Relaxed structures from a DFT study of gaseous Hf(tBu)(OMe)3; name: (tert-butyl)trimethoxohafnium

They can include metastable forms and fragments. An ion may have rearranged or come apart. Learned potentials proposed many of the starting structures.

The neutral form of Hf(tBu)(OMe)3 (7 C, 18 H, 1 Hf and 3 O atoms, singlet), relaxed in ωB97X-D3(BJ):
29
pbc="F F F"
Hf -0.767 0.212 -0.046
C 2.101 0.593 1.03
C 1.384 -0.374 0.08
C 1.999 -0.293 -1.322
C 1.475 -1.808 0.616
H 3.177 0.342 1.125
H 1.671 0.564 2.047
H 2.042 1.637 0.675
H 1.495 -0.972 -2.032
H 3.072 -0.575 -1.309
H 1.939 0.728 -1.739
H 2.529 -2.143 0.698
H 0.958 -2.527 -0.043
H 1.028 -1.9 1.622
C -0.778 3.31 -1.246
O -0.722 2.01 -0.745
H -1.185 4.007 -0.492
H -1.419 3.36 -2.144
H 0.231 3.66 -1.526
C -2.165 -1.994 -2.1
O -1.537 -1.088 -1.246
H -3.01 -2.494 -1.593
H -2.555 -1.485 -2.999
H -1.454 -2.773 -2.428
C -1.92 -0.001 3.063
O -1.393 0.078 1.774
H -2.672 -0.806 3.133
H -2.404 0.949 3.352
H -1.12 -0.214 3.794

The cation of Hf(tBu)(OMe)3 (7 C, 18 H, 1 Hf and 3 O atoms, charge +1, doublet), relaxed in ωB97X-D3(BJ):
29
pbc="F F F"
Hf -0.57 0.235 -0.047
C 2.199 0.337 1.086
C 1.665 -0.682 0.117
C 1.987 -0.515 -1.344
C 1.331 -2.055 0.627
H 3.268 0.111 1.281
H 1.691 0.301 2.063
H 2.167 1.364 0.687
H 1.394 -1.181 -1.988
H 3.052 -0.781 -1.501
H 1.884 0.528 -1.689
H 2.27 -2.642 0.698
H 0.67 -2.612 -0.057
H 0.892 -2.035 1.636
C -0.489 3.362 -1.084
O -0.377 2.021 -0.649
H -1.102 3.412 -1.996
H 0.512 3.764 -1.302
H -0.957 3.974 -0.298
C -2.368 -1.547 -2.154
O -1.482 -0.874 -1.281
H -3.202 -1.982 -1.582
H -2.768 -0.844 -2.901
H -1.83 -2.355 -2.673
C -1.999 0.141 2.919
O -1.268 0.116 1.709
H -1.376 -0.26 3.734
H -2.905 -0.477 2.824
H -2.288 1.174 3.164

The neutral form of Hf(tBu)(OMe)2 (6 C, 15 H, 1 Hf and 2 O atoms, doublet), relaxed in ωB97X-D3(BJ):
24
pbc="F F F"
Hf -0.147 -0.861 0.389
C -1.427 1.52 0.905
C -0.72 1.116 -0.394
C -1.748 0.515 -1.36
C 0.1 2.237 -1.008
H -0.747 2.05 1.591
H -1.827 0.638 1.469
H -2.32 2.152 0.735
H -1.308 0.31 -2.349
H -2.168 -0.457 -0.989
H -2.643 1.152 -1.496
H -0.526 3.104 -1.302
H 0.86 2.607 -0.3
H 0.631 1.893 -1.911
C 1.747 -0.714 3.1
O 0.874 -0.726 2.011
H 1.747 -1.691 3.613
H 2.778 -0.494 2.774
H 1.444 0.058 3.83
C 1.1 -2.91 -1.889
O 0.476 -2.036 -0.998
H 0.523 -2.983 -2.828
H 2.117 -2.557 -2.137
H 1.182 -3.922 -1.455

The cation of Hf(tBu)(OMe)2 (6 C, 15 H, 1 Hf and 2 O atoms, charge +1, singlet), relaxed in ωB97X-D3(BJ):
24
pbc="F F F"
Hf -0.429 -0.92 0.464
C -1.446 1.461 0.926
C -0.716 1.021 -0.355
C -1.751 0.46 -1.345
C 0.221 2.061 -0.938
H -0.771 1.94 1.649
H -1.938 0.607 1.48
H -2.299 2.13 0.723
H -1.303 0.194 -2.313
H -2.269 -0.474 -0.975
H -2.598 1.146 -1.511
H -0.324 2.965 -1.264
H 0.972 2.371 -0.197
H 0.756 1.659 -1.812
C 1.751 -0.628 2.897
O 0.711 -0.732 1.939
H 1.506 -1.248 3.772
H 2.698 -0.974 2.458
H 1.856 0.421 3.213
C 1.11 -2.724 -1.803
O 0.327 -1.984 -0.881
H 1.024 -2.274 -2.803
H 2.164 -2.715 -1.487
H 0.749 -3.763 -1.838

The anion of Hf(tBu)(OMe)2 (6 C, 15 H, 1 Hf and 2 O atoms, charge -1, singlet), relaxed in ωB97X-D3(BJ):
24
pbc="F F F"
Hf 0.213 -1.016 0.359
C -0.761 1.922 0.865
C -0.337 1.097 -0.353
C -1.51 0.989 -1.331
C 0.859 1.755 -1.04
H 0.075 2.06 1.574
H -1.579 1.432 1.425
H -1.124 2.934 0.571
H -1.228 0.436 -2.244
H -2.366 0.451 -0.883
H -1.879 1.993 -1.644
H 0.616 2.784 -1.394
H 1.727 1.837 -0.361
H 1.195 1.176 -1.919
C 1.538 -0.829 3.396
O 0.952 -0.727 2.15
H 1.016 -1.574 4.031
H 2.601 -1.138 3.323
H 1.511 0.141 3.933
C -0.306 -3.17 -2.113
O -0.167 -2.148 -1.195
H -0.907 -4.007 -1.703
H -0.817 -2.816 -3.032
H 0.677 -3.581 -2.418
